Relaxed point defects in SiTi4N3 (P63/mmc)

Each is one defect in a periodic cell, named by the atoms that it adds and removes. Nearby atoms may have rearranged, and its site needn't be the most stable one. Unless it was free, the lattice is the bulk crystal's, which may come from another functional.

One N vacancy (N53Si18Ti72), relaxed in r2SCAN:
143
Lattice="-8.9696 0 0 4.4848 -7.7679 0 0 0 22.5037" pbc="T T T"
N -2.996 -5.19 0
N 0 -5.179 0.005
N 2.996 -5.19 0
N -1.489 -2.578 0
N 1.489 -2.578 0
N -5.992 0 0
N -2.977 0 0
Ti -1.507 -6.049 1.243
Ti 1.507 -6.049 1.243
Ti -5.997 -3.462 1.225
Ti -2.973 -3.462 1.225
Ti 0 -3.438 1.243
Ti -4.485 -0.843 1.225
Ti -4.485 -5.975 1.267
Ti -7.417 -0.896 1.267
Ti -1.552 -0.896 1.267
N -2.993 -6.907 2.436
N 2.993 -6.907 2.436
N -4.485 -4.318 2.447
N -5.982 -1.725 2.447
N -2.988 -1.725 2.447
N 0 -1.722 2.436
N 0 -6.905 2.451
N -1.495 -4.316 2.451
N 1.495 -4.316 2.451
Ti -1.496 -7.765 3.626
Ti 1.496 -7.765 3.626
Ti -2.988 -5.181 3.626
Ti 0 -5.179 3.594
Ti 2.988 -5.181 3.626
Ti -4.485 -2.589 3.601
Ti -1.492 -2.59 3.626
Ti 1.492 -2.59 3.626
Ti 0 0 3.58
Si -4.485 -6.066 5.624
Si -1.479 -6.032 5.626
Si 1.479 -6.032 5.626
Si 0 -3.471 5.626
Si -5.968 -3.446 5.626
Si -3.001 -3.446 5.626
Si -7.496 -0.851 5.624
Si -4.485 -0.876 5.626
Si -1.474 -0.851 5.624
Ti -2.99 -5.179 7.636
Ti 2.99 -5.179 7.636
Ti -4.485 -2.589 7.649
Ti -1.494 -2.589 7.636
Ti 1.494 -2.589 7.636
Ti -5.98 0.001 7.636
Ti -2.989 0.001 7.636
Ti 0 -5.179 7.652
Ti 0 0 7.654
N -2.988 -6.904 8.803
N 0 -6.906 8.805
N 2.988 -6.904 8.803
N -4.485 -4.317 8.803
N -1.496 -4.315 8.805
N 1.496 -4.315 8.805
N -5.981 -1.725 8.803
N -2.988 -1.725 8.803
N 0 -1.728 8.803
Ti -4.485 -6.039 10.009
Ti -1.499 -6.044 10.012
Ti 1.499 -6.044 10.012
Ti -5.982 -3.454 10.008
Ti -2.987 -3.454 10.008
Ti 0 -3.448 10.012
Ti -7.472 -0.864 10.009
Ti -4.485 -0.86 10.008
Ti -1.497 -0.864 10.009
N -2.989 -5.178 11.252
N 0 -5.179 11.252
N 2.989 -5.178 11.252
N -4.485 -2.589 11.251
N -1.495 -2.59 11.252
N 1.495 -2.59 11.252
N -5.979 0 11.252
N -2.991 0 11.252
N 0 0 11.252
Ti -2.988 -6.904 12.494
Ti 0 -6.908 12.496
Ti 2.988 -6.904 12.494
Ti -4.485 -4.32 12.492
Ti -1.497 -4.314 12.496
Ti 1.497 -4.314 12.496
Ti -5.984 -1.724 12.492
Ti -2.986 -1.724 12.492
Ti 0 -1.729 12.494
N -4.485 -6.04 13.7
N -1.496 -6.043 13.7
N 1.496 -6.043 13.7
N -5.981 -3.453 13.699
N -2.989 -3.453 13.699
N 0 -3.451 13.7
N -7.473 -0.864 13.7
N -4.485 -0.862 13.699
N -1.497 -0.864 13.7
Ti 0 0 14.849
Ti -2.991 -5.179 14.868
Ti 0 -5.179 14.855
Ti 2.991 -5.179 14.868
Ti -4.485 -2.589 14.851
Ti -1.495 -2.588 14.868
Ti 1.495 -2.588 14.868
Ti -5.98 -0.001 14.868
Ti -2.989 -0.001 14.868
Si -3.011 -6.917 16.88
Si 0 -6.892 16.878
Si 3.011 -6.917 16.88
Si -4.485 -4.297 16.878
Si -1.484 -4.322 16.878
Si 1.484 -4.322 16.878
Si -5.963 -1.736 16.878
Si -3.006 -1.736 16.878
Si 0 -1.702 16.88
Ti -5.977 -5.178 18.878
Ti -2.993 -5.178 18.878
Ti 0 -5.179 18.903
Ti -7.473 -2.587 18.878
Ti -4.485 -2.589 18.91
Ti -1.497 -2.587 18.878
Ti -5.981 -0.003 18.878
Ti -2.989 -0.003 18.878
Ti 0 0 18.924
N -4.485 -6.046 20.068
N -1.497 -6.043 20.057
N 1.497 -6.043 20.057
N -5.98 -3.452 20.053
N -2.99 -3.452 20.053
N 0 -3.45 20.057
N -7.478 -0.861 20.068
N -4.485 -0.863 20.053
N -1.491 -0.861 20.068
Ti -2.932 -6.872 21.237
Ti 2.932 -6.872 21.237
Ti 0 -1.792 21.237
Ti 0 -6.925 21.279
Ti -4.485 -4.33 21.261
Ti -1.512 -4.306 21.279
Ti 1.512 -4.306 21.279
Ti -5.992 -1.719 21.261
Ti -2.978 -1.719 21.261
N -4.485 -2.589 22.499
